Relaxed crystal structures

Ca3SiO (Pm-3m), relaxed in r2SCAN:
{"group": "Pm-3m", "cell": {"a": 4.696}, "sites": [["Ca", "3c", 0, 0.5, 0.5], ["Si", "1a", 0, 0, 0], ["O", "1b", 0.5, 0.5, 0.5]]}

Ca3SiO (Pm-3m), relaxed in PBEsol:
{"group": "Pm-3m", "cell": {"a": 4.657}, "sites": [["Ca", "3c", 0, 0.5, 0.5], ["Si", "1a", 0, 0, 0], ["O", "1b", 0.5, 0.5, 0.5]]}

Ca3GaO (Pm-3m), no spin, relaxed in r2SCAN:
{"group": "Pm-3m", "cell": {"a": 4.769}, "sites": [["Ca", "3c", 0, 0.5, 0.5], ["Ga", "1a", 0, 0, 0], ["O", "1b", 0.5, 0.5, 0.5]]}

Ca3AgO (Pm-3m), relaxed in r2SCAN:
{"group": "Pm-3m", "cell": {"a": 4.809}, "sites": [["Ca", "3c", 0, 0.5, 0.5], ["Ag", "1a", 0, 0, 0], ["O", "1b", 0.5, 0.5, 0.5]]}

Ca3RuO (Pm-3m), relaxed in r2SCAN:
{"group": "Pm-3m", "cell": {"a": 4.683}, "sites": [["Ca", "3c", 0, 0.5, 0.5], ["Ru", "1a", 0, 0, 0], ["O", "1b", 0.5, 0.5, 0.5]]}

Ca3GaO (Pm-3m), relaxed in PBEsol:
{"group": "Pm-3m", "cell": {"a": 4.734}, "sites": [["Ca", "3c", 0, 0.5, 0.5], ["Ga", "1a", 0, 0, 0], ["O", "1b", 0.5, 0.5, 0.5]]}

Ca3ZnO (Pm-3m), relaxed in PBEsol:
{"group": "Pm-3m", "cell": {"a": 4.766}, "sites": [["Ca", "3c", 0, 0.5, 0.5], ["Zn", "1a", 0, 0, 0], ["O", "1b", 0.5, 0.5, 0.5]]}
